Relaxed structures from a DFT study of interstitial H at the 1/2⟨111⟩ screw dislocation in W (Im-3m)

They can include metastable forms and reference structures, such as a clean host or a free molecule. Learned potentials proposed many of the starting structures, and made any amorphous part.

The defect in the dipole's cell (HW693), relaxed in PBEsol with the first 492 atoms held:
694
Lattice="27.0911 -24.573 1.3645 27.0911 24.573 -1.3645 0 0 8.1959" pbc="T T T"
W 27.739 21.22 -1.048
W 14.846 12.286 -0.56
W 38.057 12.286 -0.622
W 18.725 10.058 -0.394
W 18.725 14.513 -0.394
W 34.188 14.516 -0.444
W 18.73 5.598 -0.292
W 22.596 7.825 -0.271
W 30.321 7.82 -0.297
W 26.46 10.053 -0.285
W 22.595 12.285 -0.315
W 30.324 12.285 -0.341
W 26.46 14.517 -0.285
W 22.596 16.746 -0.27
W 30.321 16.75 -0.297
W 26.457 5.587 -0.202
W 26.457 18.983 -0.201
W 30.312 21.222 -0.164
W 18.73 1.13 -0.056
W 9.648 3.382 -0.082
W 22.593 3.359 -0.137
W 26.447 1.117 -0.048
W 26.448 23.455 -0.047
W 9.663 7.834 0.073
W 18.719 -3.354 0.215
W 14.889 -1.138 0.218
W 13.558 5.616 0.33
W 13.552 10.061 0.293
W 4.501 -1.111 0.377
W 36.767 14.515 0.355
W 14.84 -5.6 0.491
W 8.349 1.134 0.536
W 17.436 7.83 0.506
W 17.432 12.285 0.46
W 32.9 12.285 0.502
W 32.897 16.749 0.546
W 38.052 -10.062 0.614
W 4.494 3.365 0.618
W 21.306 10.056 0.584
W 29.036 10.053 0.603
W 25.172 12.285 0.616
W 21.306 14.514 0.584
W 29.035 14.518 0.603
W 13.577 1.143 0.677
W 17.444 3.369 0.681
W 21.307 5.595 0.679
W 29.031 5.586 0.688
W 25.172 7.822 0.658
W 25.172 16.748 0.659
W 29.031 18.985 0.689
W 10.966 -7.831 0.756
W 10.956 -3.378 0.835
W 25.167 3.355 0.781
W 25.166 21.217 0.783
W 21.302 1.125 0.865
W 29.02 1.113 0.852
W 8.365 5.604 0.854
W 7.092 -5.594 1.009
W 29.011 -3.359 1.044
W 17.446 -1.116 1.026
W 25.157 -1.118 0.955
W 25.147 -18.984 1.107
W 25.147 -5.588 1.108
W 21.292 -3.351 1.072
W 12.257 3.415 1.137
W 12.257 7.837 1.137
W 32.874 -18.973 1.198
W 29.008 -16.746 1.177
W 25.144 -14.517 1.191
W 21.28 -12.286 1.248
W 29.009 -12.286 1.222
W 25.144 -10.054 1.192
W 21.283 -7.821 1.204
W 29.009 -7.825 1.177
W 7.067 -1.116 1.246
W 32.879 -14.514 1.3
W 32.879 -10.059 1.301
W 17.422 -5.593 1.263
W 16.141 10.059 1.327
W 35.477 12.286 1.317
W 16.141 14.512 1.328
W 17.416 -10.056 1.35
W 13.556 -3.378 1.437
W 3.211 1.126 1.408
W 16.149 5.603 1.419
W 35.476 16.746 1.351
W 36.758 -12.287 1.467
W 13.547 -7.831 1.515
W 20.017 7.828 1.501
W 23.884 10.054 1.53
W 31.611 10.053 1.461
W 20.015 12.285 1.454
W 27.748 12.285 1.518
W 23.884 14.516 1.531
W 31.611 14.518 1.461
W 20.017 16.743 1.502
W 10.935 1.141 1.594
W 7.069 3.37 1.591
W 23.882 5.591 1.617
W 27.747 7.82 1.56
W 27.747 16.75 1.561
W 23.882 18.98 1.618
W 31.605 18.983 1.552
W 40.643 -10.062 1.658
W 16.163 1.133 1.737
W 20.019 3.365 1.655
W 27.739 3.351 1.683
W 27.739 21.22 1.684
W 9.673 -5.6 1.781
W 23.876 1.121 1.778
W 27.728 -23.452 1.859
W 20.012 -1.111 1.896
W 27.729 -1.121 1.861
W 10.956 5.617 1.943
W 27.721 -18.98 2.021
W 27.722 -5.591 2.021
W 23.865 -3.352 1.955
W 23.857 -16.751 2.078
W 31.587 -16.744 2.137
W 27.72 -14.516 2.108
W 23.856 -12.286 2.12
W 27.72 -10.055 2.108
W 23.857 -7.821 2.079
W 31.587 -7.828 2.138
W 19.999 -5.588 2.088
W 5.793 -3.355 2.058
W 16.145 -3.365 2.138
W 9.624 -1.138 2.056
W 38.057 12.286 2.11
W 31.589 -12.286 2.185
W 19.993 -10.054 2.177
W 1.929 -1.114 2.218
W 14.85 7.834 2.201
W 14.846 12.286 2.172
W 35.463 -14.513 2.311
W 16.127 -12.286 2.321
W 35.463 -10.06 2.311
W 16.128 -7.826 2.288
W 5.783 1.13 2.329
W 52.247 1.117 2.321
W 18.725 10.058 2.338
W 18.725 14.513 2.338
W 34.188 14.516 2.288
W 14.865 3.382 2.354
W 18.73 5.598 2.44
W 30.321 7.82 2.435
W 26.46 10.053 2.447
W 22.595 12.285 2.417
W 30.324 12.285 2.391
W 26.46 14.517 2.447
W 30.321 16.75 2.435
W 39.348 -12.287 2.501
W 12.256 -10.059 2.502
W 12.257 -5.603 2.502
W 12.258 -1.144 2.499
W 26.457 5.587 2.53
W 22.596 7.825 2.461
W 22.596 16.746 2.462
W 26.457 18.983 2.531
W 9.648 3.382 2.65
W 22.593 3.359 2.595
W 30.312 21.222 2.568
W 18.73 1.13 2.676
W 26.447 1.117 2.684
W 26.448 23.455 2.685
W 22.584 -1.114 2.787
W 9.663 7.834 2.805
W 26.437 -21.217 2.856
W 8.368 -3.366 2.867
W 18.719 -3.354 2.947
W 26.438 -3.355 2.857
W 30.297 -18.976 2.959
W 26.432 -16.749 2.979
W 22.568 -14.518 3.035
W 26.432 -12.285 3.023
W 22.568 -10.053 3.035
W 26.432 -7.823 2.98
W 22.573 -5.587 2.95
W 30.297 -5.596 2.959
W 14.889 -1.138 2.95
W 13.552 10.061 3.025
W 34.168 -16.743 3.132
W 30.298 -14.515 3.054
W 18.704 -12.286 3.137
W 30.298 -10.057 3.055
W 18.707 -7.823 3.093
W 34.168 -7.831 3.133
W 4.501 -1.111 3.109
W 13.558 5.616 3.062
W 36.767 14.515 3.087
W 34.172 -12.286 3.178
W 14.84 -5.6 3.223
W 17.436 7.83 3.238
W 17.432 12.285 3.192
W 32.9 12.285 3.234
W 38.052 -14.512 3.345
W 14.837 -10.058 3.283
W 38.052 -10.062 3.346
W 8.349 1.134 3.268
W 21.306 10.056 3.316
W 29.036 10.053 3.335
W 25.172 12.285 3.348
W 21.306 14.514 3.316
W 29.035 14.518 3.335
W 32.897 16.749 3.278
W 13.577 1.143 3.409
W 4.494 3.365 3.35
W 17.444 3.369 3.413
W 21.307 5.595 3.411
W 29.031 5.586 3.42
W 25.172 7.822 3.39
W 25.172 16.748 3.391
W 29.031 18.985 3.421
W 10.966 -7.831 3.488
W 25.167 3.355 3.513
W 25.166 21.217 3.515
W 10.956 -3.378 3.567
W 21.302 1.125 3.597
W 29.02 1.113 3.584
W 8.365 5.604 3.586
W 7.092 -5.594 3.741
W 25.157 -1.118 3.687
W 29.011 -21.213 3.774
W 25.147 -18.984 3.839
W 25.147 -5.588 3.84
W 21.292 -3.351 3.804
W 29.011 -3.359 3.776
W 17.446 -1.116 3.758
W 32.874 -18.973 3.93
W 29.008 -16.746 3.909
W 25.144 -14.517 3.923
W 25.144 -10.054 3.924
W 21.283 -7.821 3.936
W 29.009 -7.825 3.909
W 12.257 3.415 3.869
W 12.257 7.837 3.869
W 32.879 -14.514 4.032
W 21.28 -12.286 3.98
W 29.009 -12.286 3.954
W 32.879 -10.059 4.033
W 17.422 -5.593 3.995
W 7.067 -1.116 3.978
W 35.477 12.286 4.049
W 17.416 -10.056 4.082
W 3.211 1.126 4.14
W 16.141 10.059 4.059
W 16.141 14.512 4.06
W 35.476 16.746 4.083
W 36.758 -12.287 4.199
W 13.547 -7.831 4.247
W 13.556 -3.378 4.169
W 16.149 5.603 4.151
W 20.017 7.828 4.233
W 31.611 10.053 4.193
W 20.015 12.285 4.186
W 31.611 14.518 4.193
W 20.017 16.743 4.234
W 10.935 1.141 4.326
W 7.069 3.37 4.323
W 23.882 5.591 4.349
W 27.747 7.82 4.292
W 23.884 10.054 4.262
W 27.748 12.285 4.25
W 23.884 14.516 4.263
W 27.747 16.75 4.293
W 31.605 18.983 4.283
W 40.643 -10.062 4.39
W 20.019 3.365 4.387
W 27.739 3.351 4.415
W 23.882 18.98 4.35
W 27.739 21.22 4.416
W 9.673 -5.6 4.513
W 16.163 1.133 4.469
W 23.876 1.121 4.51
W 27.728 -23.452 4.591
W 20.012 -1.111 4.628
W 27.729 -1.121 4.593
W 23.865 -3.352 4.687
W 10.956 5.617 4.675
W 27.721 -18.98 4.753
W 23.857 -16.751 4.81
W 27.72 -14.516 4.84
W 27.72 -10.055 4.84
W 23.857 -7.821 4.811
W 19.999 -5.588 4.82
W 27.722 -5.591 4.753
W 5.793 -3.355 4.79
W 9.624 -1.138 4.788
W 38.057 12.286 4.842
W 31.587 -16.744 4.869
W 23.856 -12.286 4.852
W 31.589 -12.286 4.917
W 19.993 -10.054 4.909
W 31.587 -7.828 4.87
W 16.145 -3.365 4.87
W 14.85 7.834 4.933
W 14.846 12.286 4.904
W 35.463 -14.513 5.043
W 35.463 -10.06 5.043
W 16.128 -7.827 5.02
W 1.929 -1.114 4.95
W 34.188 14.516 5.02
W 16.127 -12.286 5.053
W 5.783 1.13 5.061
W 52.247 1.117 5.053
W 14.865 3.382 5.086
W 18.725 10.058 5.07
W 22.595 12.285 5.149
W 30.324 12.285 5.123
W 18.725 14.513 5.07
W 39.348 -12.287 5.233
W 12.256 -10.059 5.234
W 12.257 -5.603 5.234
W 12.258 -1.144 5.231
W 18.73 5.598 5.172
W 22.596 7.825 5.193
W 30.321 7.82 5.167
W 26.46 10.053 5.179
W 26.46 14.517 5.179
W 22.596 16.746 5.194
W 30.321 16.75 5.167
W 22.593 3.359 5.327
W 26.457 5.587 5.262
W 26.457 18.983 5.263
W 30.312 21.222 5.3
W 18.73 1.13 5.408
W 26.447 1.117 5.416
W 9.648 3.382 5.382
W 26.448 23.455 5.417
W 22.584 -1.114 5.519
W 9.663 7.834 5.537
W 26.437 -21.217 5.588
W 8.368 -3.366 5.599
W 26.438 -3.355 5.589
W 30.297 -18.976 5.691
W 26.432 -16.749 5.711
W 26.432 -7.823 5.712
W 22.573 -5.587 5.682
W 30.297 -5.596 5.691
W 18.719 -3.354 5.679
W 14.889 -1.138 5.682
W 22.568 -14.518 5.767
W 30.298 -14.515 5.786
W 26.432 -12.285 5.755
W 22.568 -10.053 5.767
W 30.298 -10.057 5.786
W 18.707 -7.823 5.825
W 4.501 -1.111 5.841
W 13.558 5.616 5.794
W 13.552 10.061 5.757
W 36.767 14.515 5.819
W 34.168 -16.743 5.864
W 18.704 -12.286 5.869
W 34.172 -12.286 5.91
W 34.168 -7.831 5.865
W 17.432 12.285 5.924
W 14.837 -10.058 6.015
W 14.84 -5.6 5.955
W 8.349 1.134 6
W 17.436 7.83 5.97
W 21.306 10.056 6.048
W 32.9 12.285 5.966
W 21.306 14.514 6.048
W 32.897 16.749 6.01
W 38.052 -14.512 6.077
W 38.052 -10.062 6.078
W 13.577 1.143 6.141
W 4.494 3.365 6.082
W 17.444 3.369 6.145
W 21.307 5.595 6.143
W 25.172 7.822 6.122
W 29.036 10.053 6.067
W 25.172 12.285 6.08
W 29.035 14.518 6.067
W 25.172 16.748 6.123
W 10.966 -7.831 6.22
W 25.167 3.355 6.245
W 29.031 5.586 6.152
W 29.031 18.985 6.153
W 25.166 21.217 6.247
W 10.956 -3.378 6.299
W 21.302 1.125 6.329
W 29.02 1.113 6.316
W 8.365 5.604 6.318
W 25.157 -1.118 6.419
W 29.011 -21.213 6.506
W 7.092 -5.594 6.473
W 21.292 -3.351 6.536
W 29.011 -3.359 6.508
W 17.446 -1.116 6.49
W 25.147 -18.984 6.571
W 29.008 -16.746 6.641
W 29.009 -7.825 6.641
W 25.147 -5.588 6.572
W 12.257 3.415 6.601
W 12.257 7.837 6.601
W 32.874 -18.973 6.662
W 25.144 -14.517 6.655
W 21.28 -12.286 6.712
W 29.009 -12.286 6.686
W 25.144 -10.054 6.655
W 21.283 -7.821 6.668
W 17.422 -5.593 6.727
W 7.067 -1.116 6.71
W 32.879 -14.514 6.764
W 17.416 -10.056 6.814
W 32.879 -10.059 6.765
W 16.141 10.059 6.791
W 35.477 12.286 6.781
W 16.141 14.512 6.792
W 35.476 16.746 6.815
W 36.758 -12.287 6.931
W 13.556 -3.378 6.901
W 3.211 1.126 6.872
W 16.149 5.603 6.883
W 31.611 10.053 6.925
W 20.015 12.285 6.918
W 31.611 14.518 6.926
W 13.547 -7.831 6.979
W 20.017 7.828 6.965
W 27.747 7.82 7.024
W 23.884 10.054 6.994
W 27.748 12.285 6.982
W 23.884 14.516 6.995
W 20.017 16.743 6.966
W 27.747 16.75 7.025
W 31.605 18.983 7.016
W 40.643 -10.062 7.122
W 10.935 1.141 7.058
W 7.069 3.37 7.055
W 20.019 3.365 7.119
W 27.739 3.351 7.147
W 23.882 5.591 7.081
W 23.882 18.98 7.082
W 9.673 -5.6 7.245
W 16.163 1.133 7.201
W 23.876 1.121 7.242
W 27.728 -23.452 7.323
W 27.729 -1.121 7.325
W 23.865 -3.352 7.419
W 20.012 -1.111 7.36
W 10.956 5.617 7.407
W 27.721 -18.98 7.485
W 23.857 -16.751 7.542
W 23.857 -7.821 7.543
W 27.722 -5.591 7.485
W 5.793 -3.355 7.522
W 9.624 -1.138 7.52
W 31.587 -16.744 7.601
W 27.72 -14.516 7.572
W 23.856 -12.286 7.584
W 31.589 -12.286 7.649
W 19.993 -10.054 7.641
W 27.72 -10.055 7.572
W 31.587 -7.828 7.602
W 19.999 -5.588 7.552
W 16.145 -3.365 7.602
W 1.929 -1.114 7.682
W 14.85 7.834 7.665
W 35.463 -14.513 7.775
W 16.127 -12.286 7.785
W 35.463 -10.06 7.775
W 16.128 -7.827 7.752
W 5.783 1.13 7.793
W 52.247 1.117 7.785
W 14.865 3.382 7.819
W 39.348 -12.287 7.966
W 12.256 -10.059 7.966
W 12.257 -5.603 7.966
W 12.258 -1.144 7.963
W 26.437 -21.217 8.32
W 8.368 -3.366 8.331
W 26.438 -3.355 8.321
W 22.584 -1.114 8.251
W 30.297 -18.976 8.423
W 26.432 -16.749 8.443
W 26.432 -7.823 8.444
W 22.573 -5.587 8.414
W 30.297 -5.596 8.423
W 22.568 -14.518 8.499
W 30.298 -14.515 8.518
W 26.432 -12.285 8.487
W 22.568 -10.053 8.499
W 30.298 -10.057 8.519
W 34.168 -16.743 8.596
W 18.704 -12.286 8.601
W 34.172 -12.286 8.642
W 18.707 -7.823 8.557
W 34.168 -7.831 8.597
W 14.837 -10.058 8.748
W 38.052 -14.512 8.809
W 29.011 -21.213 9.238
W 34.188 10.056 -0.44
W 30.31 3.351 -0.162
W 44.516 5.594 -0.115
W 40.65 3.368 0.075
W 34.159 -3.371 0.235
W 40.638 7.828 0.153
W 47.113 -3.369 0.282
W 38.034 -1.16 0.291
W 43.274 -1.146 0.341
W 50.969 -1.123 0.409
W 36.76 5.6 0.436
W 36.767 10.057 0.359
W 47.11 1.109 0.516
W 38.047 -5.616 0.579
W 32.896 7.823 0.551
W 36.703 1.139 0.7
W 32.88 3.354 0.7
W 43.247 3.364 0.74
W 47.093 5.59 0.714
W 21.308 18.975 0.678
W 41.941 -7.834 0.834
W 43.219 7.825 0.919
W 41.955 -3.376 0.989
W 32.872 -1.132 0.971
W 45.822 -5.602 1.07
W 39.348 10.058 1.14
W 21.283 -16.75 1.201
W 32.874 -5.599 1.202
W 49.686 -3.362 1.226
W 39.348 5.596 1.155
W 17.415 -14.517 1.349
W 36.739 -3.384 1.298
W 45.831 -1.134 1.293
W 39.29 1.132 1.277
W 36.755 -7.834 1.439
W 42.043 1.106 1.443
W 49.679 1.113 1.415
W 35.476 7.827 1.359
W 13.547 -12.287 1.529
W 35.449 3.367 1.516
W 45.818 3.354 1.562
W 31.603 5.588 1.556
W 40.648 -5.614 1.695
W 31.588 1.11 1.747
W 44.526 -7.831 1.869
W 35.44 -1.138 1.919
W 41.934 5.598 1.851
W 41.928 10.057 1.919
W 23.867 -21.22 1.952
W 31.584 -3.366 1.988
W 44.538 -3.373 2.041
W 40.688 -1.135 2.058
W 38.058 7.829 2.133
W 19.993 -14.518 2.176
W 35.456 -5.604 2.224
W 48.398 -1.129 2.222
W 38.027 3.378 2.25
W 34.188 10.056 2.292
W 44.556 1.112 2.361
W 48.387 3.351 2.429
W 34.179 5.594 2.387
W 39.347 -7.837 2.502
W 39.345 -3.409 2.496
W 34.149 1.115 2.62
W 30.31 3.351 2.57
W 44.515 5.593 2.618
W 43.239 -5.603 2.782
W 30.302 -1.127 2.777
H 40.631 1.405 2.771
W 40.648 3.379 2.809
W 22.574 -18.985 2.946
W 40.638 7.828 2.886
W 34.159 -3.371 2.968
W 47.113 -3.368 3.014
W 38.032 -1.156 3.021
W 18.707 -16.75 3.088
W 43.266 -1.134 3.078
W 50.969 -1.123 3.141
W 36.767 10.057 3.091
W 47.111 1.109 3.248
W 36.759 5.602 3.166
W 38.047 -5.615 3.31
W 32.896 7.824 3.283
W 36.686 1.137 3.43
W 32.879 3.354 3.432
W 47.093 5.59 3.446
W 21.308 18.975 3.41
W 43.249 3.361 3.472
W 41.941 -7.834 3.566
W 41.958 -3.377 3.723
W 32.872 -1.132 3.703
W 43.219 7.825 3.652
W 45.822 -5.602 3.802
W 21.283 -16.75 3.933
W 32.874 -5.599 3.934
W 39.345 5.6 3.887
W 39.348 10.058 3.872
W 36.74 -3.383 4.03
W 49.686 -3.362 3.958
W 45.828 -1.134 4.025
W 17.415 -14.517 4.081
W 39.23 1.124 4.1
W 49.679 1.113 4.147
W 35.475 7.827 4.091
W 36.755 -7.834 4.171
W 42.001 1.122 4.245
W 35.448 3.368 4.249
W 13.547 -12.287 4.261
W 45.818 3.354 4.296
W 31.603 5.589 4.288
W 40.648 -5.614 4.426
W 31.589 1.11 4.48
W 44.526 -7.831 4.601
W 41.93 5.593 4.584
W 23.867 -21.22 4.684
W 31.584 -3.366 4.72
W 35.439 -1.137 4.653
W 41.928 10.057 4.651
W 44.537 -3.371 4.771
W 40.68 -1.119 4.796
W 19.992 -14.518 4.908
W 38.057 7.83 4.866
W 35.456 -5.604 4.956
W 48.398 -1.129 4.954
W 38.026 3.386 4.982
W 34.188 10.056 5.024
W 44.551 1.113 5.092
W 34.178 5.594 5.119
W 39.347 -7.837 5.234
W 39.348 -3.41 5.229
W 48.386 3.351 5.161
W 30.31 3.351 5.302
W 44.514 5.591 5.348
W 34.152 1.114 5.353
W 43.239 -5.604 5.514
W 30.301 -1.127 5.509
W 40.642 3.368 5.544
W 40.638 7.828 5.617
W 22.575 -18.985 5.678
W 34.16 -3.371 5.699
W 47.113 -3.368 5.746
W 18.707 -16.75 5.82
W 38.029 -1.166 5.757
W 43.265 -1.137 5.81
W 36.767 10.057 5.823
W 50.969 -1.122 5.873
W 36.758 5.603 5.9
W 38.047 -5.615 6.042
W 47.111 1.109 5.979
W 32.896 7.824 6.015
W 21.308 18.975 6.142
W 36.703 1.138 6.165
W 32.881 3.353 6.164
W 43.243 3.362 6.205
W 47.092 5.59 6.178
W 41.94 -7.834 6.298
W 32.872 -1.132 6.435
W 43.218 7.823 6.383
W 45.822 -5.602 6.534
W 41.957 -3.38 6.452
W 39.347 5.6 6.619
W 39.348 10.058 6.604
W 21.283 -16.751 6.665
W 32.874 -5.599 6.666
W 49.686 -3.362 6.69
W 17.415 -14.517 6.813
W 36.739 -3.386 6.763
W 45.831 -1.135 6.756
W 39.29 1.134 6.773
W 35.475 7.827 6.824
W 36.754 -7.834 6.903
W 49.678 1.113 6.879
W 13.547 -12.287 6.993
W 41.992 1.124 6.959
W 35.451 3.366 6.981
W 45.816 3.353 7.027
W 31.603 5.588 7.02
W 40.648 -5.614 7.159
W 31.589 1.11 7.212
W 44.526 -7.831 7.333
W 41.931 5.594 7.316
W 23.867 -21.22 7.416
W 35.44 -1.137 7.385
W 41.928 10.056 7.383
W 31.584 -3.366 7.452
W 44.537 -3.374 7.503
W 40.684 -1.125 7.524
W 19.993 -14.518 7.64
W 38.059 7.828 7.598
W 35.456 -5.604 7.688
W 48.398 -1.129 7.686
W 38.034 3.38 7.71
W 44.553 1.109 7.817
W 48.386 3.351 7.893
W 34.179 5.593 7.851
W 39.347 -7.837 7.966
W 39.346 -3.41 7.96
W 34.153 1.114 8.085
W 43.239 -5.604 8.246
W 30.301 -1.127 8.241
W 22.574 -18.985 8.41
W 18.707 -16.75 8.552
